Relaxed surfaces of Ac2TeBi (R-3m)

Miller indices refer to the conventional cell with roughly a = 4.8 Å, c = 23.6 Å. A slab's termination, or an adsorbate's site, needn't be the most stable one. Unless it was free, the lattice is the bulk crystal's, which may come from another functional.

A (10-14) slab (6 Ac, 3 Bi and 3 Te atoms), relaxed in r2SCAN:
12
Lattice="4.8268 0 0 0 9.6028 0 0 0 22.6402" pbc="T T F"
Bi 2.413 7.178 7.736
Te 2.413 2.387 7.847
Ac 0 4.831 8.093
Ac 0 9.534 8.061
Bi 0 0 11.32
Te 0 4.801 11.32
Ac 2.413 7.192 11.288
Ac 2.413 2.411 11.352
Ac 0 4.772 14.547
Ac 0 0.069 14.579
Te 2.413 7.216 14.793
Bi 2.413 2.425 14.904

A (10-14) slab with H added as an adsorbate (12 Ac, 6 Bi, 1 H and 6 Te atoms), relaxed in r2SCAN with the first 16 atoms held:
25
Lattice="-9.6535 0 0 -4.8268 -9.6028 0 0 0 22.6402" pbc="T T F"
Bi -7.24 -2.425 6.486
Bi -2.413 -2.425 6.486
Te -12.067 -7.216 6.597
Te -7.24 -7.216 6.597
Ac -9.654 -4.772 6.843
Ac -4.827 -4.772 6.843
Ac -9.654 -0.069 6.811
Ac -4.827 -0.069 6.811
Ac -7.24 -2.411 10.038
Ac -2.413 -2.411 10.038
Ac -12.067 -7.192 10.102
Ac -7.24 -7.192 10.102
Te -9.654 -4.801 10.07
Te -4.827 -4.801 10.07
Bi -4.827 0 10.07
Bi 0 0 10.07
Ac -9.654 -9.452 13.33
Ac -4.827 -4.924 13.313
Ac -9.654 -4.528 13.447
Te -6.987 -2.394 13.381
Te -2.667 -2.394 13.381
Ac -9.654 -0.229 13.446
Bi -12.061 -7.171 13.631
Bi -7.246 -7.171 13.631
H -9.654 -2.393 14.58

A (10-14) slab with H added as an adsorbate (12 Ac, 6 Bi, 1 H and 6 Te atoms), relaxed in r2SCAN with the first 16 atoms held:
25
Lattice="-9.6535 0 0 -4.8268 -9.6028 0 0 0 22.6402" pbc="T T F"
Bi -7.24 -2.425 6.486
Bi -2.413 -2.425 6.486
Te -12.067 -7.216 6.597
Te -7.24 -7.216 6.597
Ac -9.654 -4.772 6.843
Ac -4.827 -4.772 6.843
Ac -9.654 -0.069 6.811
Ac -4.827 -0.069 6.811
Ac -7.24 -2.411 10.038
Ac -2.413 -2.411 10.038
Ac -12.067 -7.192 10.102
Ac -7.24 -7.192 10.102
Te -9.654 -4.801 10.07
Te -4.827 -4.801 10.07
Bi -4.827 0 10.07
Bi 0 0 10.07
Ac -9.652 -9.567 13.344
Ac -4.826 -9.523 13.336
Ac -9.653 -4.849 13.319
Te -7.282 -2.375 13.482
Te -2.37 -2.374 13.481
Bi -12.041 -7.203 13.608
Bi -7.264 -7.201 13.607
Ac -4.825 -4.801 13.703
H -4.846 -4.322 15.864

A (10-14) slab with CO added as an adsorbate (12 Ac, 6 Bi, 1 C, 1 O and 6 Te atoms), relaxed in r2SCAN with the first 16 atoms held:
26
Lattice="-9.6535 0 0 -4.8268 -9.6028 0 0 0 22.6402" pbc="T T F"
Bi -7.24 -2.425 6.486
Bi -2.413 -2.425 6.486
Te -12.067 -7.216 6.597
Te -7.24 -7.216 6.597
Ac -9.654 -4.772 6.843
Ac -4.827 -4.772 6.843
Ac -9.654 -0.069 6.811
Ac -4.827 -0.069 6.811
Ac -7.24 -2.411 10.038
Ac -2.413 -2.411 10.038
Ac -12.067 -7.192 10.102
Ac -7.24 -7.192 10.102
Te -9.654 -4.801 10.07
Te -4.827 -4.801 10.07
Bi -4.827 0 10.07
Bi 0 0 10.07
Ac -9.654 -9.562 13.332
Ac -4.827 -9.547 13.329
Ac -9.654 -4.843 13.303
Ac -4.827 -4.862 13.359
Te -7.255 -2.394 13.534
Te -2.399 -2.394 13.534
Bi -12.053 -7.204 13.645
Bi -7.254 -7.204 13.645
C -4.826 -5.668 16.015
O -4.828 -6.066 17.081

A (10-14) slab with CO added as an adsorbate (12 Ac, 6 Bi, 1 C, 1 O and 6 Te atoms), relaxed in r2SCAN with the first 16 atoms held:
26
Lattice="-9.6535 0 0 -4.8268 -9.6028 0 0 0 22.6402" pbc="T T F"
Bi -7.24 -2.425 6.486
Bi -2.413 -2.425 6.486
Te -12.067 -7.216 6.597
Te -7.24 -7.216 6.597
Ac -9.654 -4.772 6.843
Ac -4.827 -4.772 6.843
Ac -9.654 -0.069 6.811
Ac -4.827 -0.069 6.811
Ac -7.24 -2.411 10.038
Ac -2.413 -2.411 10.038
Ac -12.067 -7.192 10.102
Ac -7.24 -7.192 10.102
Te -9.654 -4.801 10.07
Te -4.827 -4.801 10.07
Bi -4.827 0 10.07
Bi 0 0 10.07
Ac -9.653 -4.745 13.306
Ac -4.827 -0.031 13.33
Ac -4.827 -9.317 13.546
Bi -11.893 -7.177 13.501
Bi -7.414 -7.177 13.501
Ac -4.827 -5.009 13.542
Te -7.237 -2.399 13.529
Te -2.417 -2.399 13.529
C -4.827 -7.293 15.208
O -4.828 -6.266 15.847
